Relaxed structures from a DFT study of the reaction H* + H* → H2(g) (recombinative desorption) at the two atoms of one dimer (Ge-H and Ge-H) on otherwise clean Ge(001)-2×1, strained by −1.5% in its plane

They can include metastable forms and reference structures, such as a clean host or a free molecule. Learned potentials proposed many of the starting structures, and made any amorphous part.

A slab (Ge112H34), relaxed in r2SCAN+rVV10 with the first 64 atoms held:
146
Lattice="15.761 0 0 0 15.761 0 0 0 22.5" pbc="T T F"
H 1.97 0.81 6
H 5.91 0.81 6
H 9.851 0.81 6
H 13.791 0.81 6
H 1.97 3.13 6
H 5.91 3.13 6
H 9.851 3.13 6
H 13.791 3.13 6
H 1.97 4.751 6
H 5.91 4.751 6
H 9.851 4.751 6
H 13.791 4.751 6
H 1.97 7.07 6
H 5.91 7.07 6
H 9.851 7.07 6
H 13.791 7.07 6
H 1.97 8.691 6
H 5.91 8.691 6
H 9.851 8.691 6
H 13.791 8.691 6
H 1.97 11.01 6
H 5.91 11.01 6
H 9.851 11.01 6
H 13.791 11.01 6
H 1.97 12.631 6
H 5.91 12.631 6
H 9.851 12.631 6
H 13.791 12.631 6
H 1.97 14.951 6
H 5.91 14.951 6
H 9.851 14.951 6
H 13.791 14.951 6
Ge 1.97 1.97 7.013
Ge 5.91 1.97 7.013
Ge 9.851 1.97 7.013
Ge 13.791 1.97 7.013
Ge 1.97 5.91 7.013
Ge 5.91 5.91 7.013
Ge 9.851 5.91 7.013
Ge 13.791 5.91 7.013
Ge 1.97 9.851 7.013
Ge 5.91 9.851 7.013
Ge 9.851 9.851 7.013
Ge 13.791 9.851 7.013
Ge 1.97 13.791 7.013
Ge 5.91 13.791 7.013
Ge 9.851 13.791 7.013
Ge 13.791 13.791 7.013
Ge 0 1.97 8.442
Ge 3.94 1.97 8.442
Ge 7.88 1.97 8.442
Ge 11.821 1.97 8.442
Ge 0 5.91 8.442
Ge 3.94 5.91 8.442
Ge 7.88 5.91 8.442
Ge 11.821 5.91 8.442
Ge 0 9.851 8.442
Ge 3.94 9.851 8.442
Ge 7.88 9.851 8.442
Ge 11.821 9.851 8.442
Ge 0 13.791 8.442
Ge 3.94 13.791 8.442
Ge 7.88 13.791 8.442
Ge 11.821 13.791 8.442
Ge 3.956 0 9.868
Ge 7.822 0 9.871
Ge 11.832 0 9.868
Ge 15.7 0 9.869
Ge 3.996 3.939 9.867
Ge 7.866 3.938 9.862
Ge 11.878 3.939 9.869
Ge 15.743 3.941 9.866
Ge 3.952 7.88 9.866
Ge 7.832 7.881 9.866
Ge 11.841 7.88 9.864
Ge 15.698 7.881 9.871
Ge 3.996 11.821 9.867
Ge 7.867 11.823 9.862
Ge 11.878 11.822 9.87
Ge 15.743 11.821 9.867
Ge 1.944 0 11.209
Ge 9.823 0 11.218
Ge 1.993 3.942 11.209
Ge 9.871 3.944 11.206
Ge 1.942 7.88 11.211
Ge 9.833 7.88 11.207
Ge 1.994 11.822 11.209
Ge 9.871 11.82 11.208
Ge 5.883 0 11.387
Ge 13.76 -0.001 11.383
Ge 5.94 3.933 11.375
Ge 13.818 3.946 11.385
Ge 5.889 7.879 11.37
Ge 13.762 7.881 11.39
Ge 5.939 11.826 11.374
Ge 13.818 11.815 11.386
Ge 1.97 1.972 12.614
Ge 9.856 1.976 12.618
Ge 1.969 5.909 12.619
Ge 9.891 5.906 12.597
Ge 1.97 9.853 12.616
Ge 9.89 9.855 12.595
Ge 1.97 13.791 12.616
Ge 9.855 13.787 12.622
Ge 5.896 5.908 12.838
Ge 5.895 9.851 12.837
Ge 5.912 1.972 12.861
Ge 13.794 1.97 12.853
Ge 13.776 5.908 12.866
Ge 13.776 9.852 12.868
Ge 5.912 13.788 12.858
Ge 13.793 13.789 12.853
Ge 0.079 1.835 14.216
Ge 7.963 1.827 14.222
Ge 3.861 2.106 14.215
Ge 11.749 2.104 14.218
Ge 3.862 5.774 14.22
Ge 11.716 5.815 14.21
Ge 7.971 5.934 14.153
Ge 0.072 6.043 14.214
Ge 0.074 9.715 14.213
Ge 7.971 9.824 14.151
Ge 11.714 9.946 14.21
Ge 3.86 9.986 14.218
Ge 3.863 13.656 14.216
Ge 11.751 13.656 14.222
Ge 0.078 13.922 14.217
Ge 7.961 13.932 14.224
Ge 2.96 0 15.016
Ge 10.844 -0.001 15.017
Ge 0.978 3.941 15.018
Ge 8.925 3.893 15.046
Ge 2.959 7.879 15.018
Ge 0.979 11.816 15.018
Ge 8.922 11.866 15.045
Ge 8.69 7.88 15.438
Ge 11.177 7.881 15.399
Ge 0.584 -0.001 15.857
Ge 8.466 -0.001 15.862
Ge 3.358 3.937 15.86
Ge 11.301 3.959 15.852
Ge 0.58 7.879 15.854
Ge 3.36 11.823 15.86
Ge 11.296 11.801 15.853
H 8.076 7.881 16.847
H 11.659 7.882 16.861

A slab (Ge112H34), relaxed in r2SCAN+rVV10 with the first 64 atoms held:
146
Lattice="15.761 0 0 0 15.761 0 0 0 22.5" pbc="T T F"
H 1.97 0.81 6
H 5.91 0.81 6
H 9.851 0.81 6
H 13.791 0.81 6
H 1.97 3.13 6
H 5.91 3.13 6
H 9.851 3.13 6
H 13.791 3.13 6
H 1.97 4.751 6
H 5.91 4.751 6
H 9.851 4.751 6
H 13.791 4.751 6
H 1.97 7.07 6
H 5.91 7.07 6
H 9.851 7.07 6
H 13.791 7.07 6
H 1.97 8.691 6
H 5.91 8.691 6
H 9.851 8.691 6
H 13.791 8.691 6
H 1.97 11.01 6
H 5.91 11.01 6
H 9.851 11.01 6
H 13.791 11.01 6
H 1.97 12.631 6
H 5.91 12.631 6
H 9.851 12.631 6
H 13.791 12.631 6
H 1.97 14.951 6
H 5.91 14.951 6
H 9.851 14.951 6
H 13.791 14.951 6
Ge 1.97 1.97 7.013
Ge 5.91 1.97 7.013
Ge 9.851 1.97 7.013
Ge 13.791 1.97 7.013
Ge 1.97 5.91 7.013
Ge 5.91 5.91 7.013
Ge 9.851 5.91 7.013
Ge 13.791 5.91 7.013
Ge 1.97 9.851 7.013
Ge 5.91 9.851 7.013
Ge 9.851 9.851 7.013
Ge 13.791 9.851 7.013
Ge 1.97 13.791 7.013
Ge 5.91 13.791 7.013
Ge 9.851 13.791 7.013
Ge 13.791 13.791 7.013
Ge 0 1.97 8.442
Ge 3.94 1.97 8.442
Ge 7.88 1.97 8.442
Ge 11.821 1.97 8.442
Ge 0 5.91 8.442
Ge 3.94 5.91 8.442
Ge 7.88 5.91 8.442
Ge 11.821 5.91 8.442
Ge 0 9.851 8.442
Ge 3.94 9.851 8.442
Ge 7.88 9.851 8.442
Ge 11.821 9.851 8.442
Ge 0 13.791 8.442
Ge 3.94 13.791 8.442
Ge 7.88 13.791 8.442
Ge 11.821 13.791 8.442
Ge 4.001 0 9.869
Ge 7.869 0 9.868
Ge 11.879 0 9.871
Ge 15.745 0 9.868
Ge 3.959 3.94 9.866
Ge 7.823 3.939 9.87
Ge 11.834 3.937 9.862
Ge 15.705 3.94 9.867
Ge 4.003 7.88 9.871
Ge 7.86 7.881 9.863
Ge 11.868 7.88 9.866
Ge 15.749 7.881 9.866
Ge 3.959 11.82 9.867
Ge 7.824 11.822 9.869
Ge 11.836 11.823 9.861
Ge 15.705 11.822 9.867
Ge 1.996 0.001 11.208
Ge 9.878 -0.001 11.219
Ge 1.947 3.941 11.208
Ge 9.83 3.941 11.208
Ge 1.997 7.882 11.211
Ge 9.867 7.88 11.207
Ge 1.947 11.821 11.208
Ge 9.831 11.816 11.206
Ge 5.941 0 11.383
Ge 13.817 0 11.386
Ge 5.884 3.946 11.386
Ge 13.762 3.935 11.374
Ge 5.939 7.881 11.39
Ge 13.811 7.881 11.37
Ge 5.884 11.816 11.386
Ge 13.762 11.828 11.374
Ge 1.97 1.971 12.614
Ge 9.846 1.974 12.622
Ge 1.97 5.91 12.616
Ge 9.812 5.905 12.596
Ge 1.971 9.853 12.617
Ge 9.81 9.854 12.597
Ge 1.971 13.791 12.614
Ge 9.846 13.782 12.617
Ge 13.805 5.909 12.837
Ge 13.804 9.853 12.837
Ge 5.908 1.972 12.853
Ge 13.789 1.973 12.858
Ge 5.926 5.909 12.868
Ge 5.926 9.853 12.866
Ge 5.909 13.791 12.854
Ge 13.789 13.789 12.86
Ge 3.861 1.84 14.215
Ge 11.74 1.831 14.225
Ge 0.078 2.102 14.214
Ge 7.95 2.106 14.223
Ge 0.079 5.772 14.219
Ge 7.987 5.816 14.21
Ge 11.73 5.938 14.151
Ge 3.866 6.046 14.212
Ge 3.868 9.719 14.212
Ge 11.729 9.828 14.152
Ge 7.985 9.946 14.21
Ge 0.078 9.983 14.218
Ge 0.079 13.653 14.215
Ge 7.955 13.657 14.219
Ge 3.861 13.925 14.215
Ge 11.74 13.936 14.222
Ge 8.86 0.002 15.017
Ge 2.96 3.945 15.018
Ge 10.776 3.897 15.045
Ge 0.982 7.878 15.017
Ge 2.961 11.82 15.018
Ge 10.779 11.87 15.046
Ge 0.982 15.758 15.015
Ge 8.524 7.881 15.399
Ge 11.011 7.883 15.439
Ge 3.358 0.002 15.856
Ge 11.237 0.002 15.862
Ge 0.579 3.935 15.859
Ge 8.404 3.962 15.854
Ge 3.36 7.883 15.853
Ge 0.58 11.82 15.859
Ge 8.404 11.803 15.853
H 11.623 7.881 16.848
H 8.044 7.879 16.862

A slab (Ge112H34), relaxed in r2SCAN+rVV10 with the first 64 atoms held:
146
Lattice="15.761 0 0 0 15.761 0 0 0 25" pbc="T T F"
H 1.97 0.81 6
H 5.91 0.81 6
H 9.851 0.81 6
H 13.791 0.81 6
H 1.97 3.13 6
H 5.91 3.13 6
H 9.851 3.13 6
H 13.791 3.13 6
H 1.97 4.751 6
H 5.91 4.751 6
H 9.851 4.751 6
H 13.791 4.751 6
H 1.97 7.07 6
H 5.91 7.07 6
H 9.851 7.07 6
H 13.791 7.07 6
H 1.97 8.691 6
H 5.91 8.691 6
H 9.851 8.691 6
H 13.791 8.691 6
H 1.97 11.01 6
H 5.91 11.01 6
H 9.851 11.01 6
H 13.791 11.01 6
H 1.97 12.631 6
H 5.91 12.631 6
H 9.851 12.631 6
H 13.791 12.631 6
H 1.97 14.951 6
H 5.91 14.951 6
H 9.851 14.951 6
H 13.791 14.951 6
Ge 1.97 1.97 7.013
Ge 5.91 1.97 7.013
Ge 9.851 1.97 7.013
Ge 13.791 1.97 7.013
Ge 1.97 5.91 7.013
Ge 5.91 5.91 7.013
Ge 9.851 5.91 7.013
Ge 13.791 5.91 7.013
Ge 1.97 9.851 7.013
Ge 5.91 9.851 7.013
Ge 9.851 9.851 7.013
Ge 13.791 9.851 7.013
Ge 1.97 13.791 7.013
Ge 5.91 13.791 7.013
Ge 9.851 13.791 7.013
Ge 13.791 13.791 7.013
Ge 0 1.97 8.442
Ge 3.94 1.97 8.442
Ge 7.88 1.97 8.442
Ge 11.821 1.97 8.442
Ge 0 5.91 8.442
Ge 3.94 5.91 8.442
Ge 7.88 5.91 8.442
Ge 11.821 5.91 8.442
Ge 0 9.851 8.442
Ge 3.94 9.851 8.442
Ge 7.88 9.851 8.442
Ge 11.821 9.851 8.442
Ge 0 13.791 8.442
Ge 3.94 13.791 8.442
Ge 7.88 13.791 8.442
Ge 11.821 13.791 8.442
Ge 3.955 -0.001 9.868
Ge 7.821 0 9.871
Ge 11.832 -0.001 9.868
Ge 15.699 0 9.869
Ge 3.997 3.939 9.867
Ge 7.867 3.938 9.861
Ge 11.879 3.939 9.869
Ge 15.743 3.941 9.867
Ge 3.952 7.88 9.866
Ge 7.832 7.881 9.865
Ge 11.842 7.88 9.864
Ge 15.698 7.881 9.871
Ge 3.997 11.822 9.867
Ge 7.868 11.824 9.862
Ge 11.879 11.822 9.869
Ge 15.744 11.821 9.867
Ge 1.943 0.001 11.208
Ge 9.822 0 11.218
Ge 1.995 3.942 11.208
Ge 9.872 3.944 11.206
Ge 1.942 7.881 11.211
Ge 9.833 7.881 11.206
Ge 1.995 11.823 11.208
Ge 9.873 11.82 11.207
Ge 5.883 -0.001 11.386
Ge 13.76 0 11.383
Ge 5.94 3.933 11.374
Ge 13.819 3.946 11.386
Ge 5.889 7.88 11.37
Ge 13.762 7.88 11.39
Ge 5.94 11.826 11.374
Ge 13.819 11.814 11.386
Ge 1.971 1.972 12.613
Ge 9.858 1.977 12.618
Ge 1.971 5.91 12.619
Ge 9.893 5.906 12.596
Ge 1.971 9.854 12.615
Ge 9.892 9.855 12.595
Ge 1.972 13.792 12.617
Ge 9.858 13.786 12.623
Ge 5.898 5.908 12.836
Ge 5.897 9.851 12.838
Ge 5.912 1.971 12.859
Ge 13.795 1.971 12.854
Ge 13.777 5.908 12.867
Ge 13.778 9.852 12.868
Ge 5.913 13.788 12.859
Ge 13.795 13.789 12.853
Ge 0.081 1.836 14.216
Ge 7.962 1.825 14.22
Ge 3.861 2.103 14.214
Ge 11.75 2.104 14.219
Ge 3.865 5.771 14.22
Ge 11.717 5.815 14.211
Ge 7.972 5.936 14.151
Ge 0.073 6.042 14.215
Ge 0.076 9.713 14.213
Ge 7.973 9.824 14.152
Ge 11.716 9.945 14.21
Ge 3.862 9.984 14.217
Ge 3.865 13.653 14.218
Ge 11.754 13.656 14.223
Ge 0.079 13.922 14.217
Ge 7.961 13.933 14.224
Ge 10.846 -0.001 15.019
Ge 0.981 3.941 15.02
Ge 8.923 3.892 15.041
Ge 2.962 7.877 15.017
Ge 0.979 11.815 15.018
Ge 8.925 11.867 15.045
Ge 2.96 15.758 15.016
Ge 8.692 7.88 15.439
Ge 11.18 7.88 15.4
Ge 0.582 -0.001 15.857
Ge 8.466 0 15.862
Ge 3.362 3.934 15.861
Ge 11.296 3.959 15.854
Ge 0.584 7.878 15.854
Ge 3.361 11.82 15.861
Ge 11.3 11.8 15.854
H 8.082 7.88 16.849
H 11.659 7.882 16.863
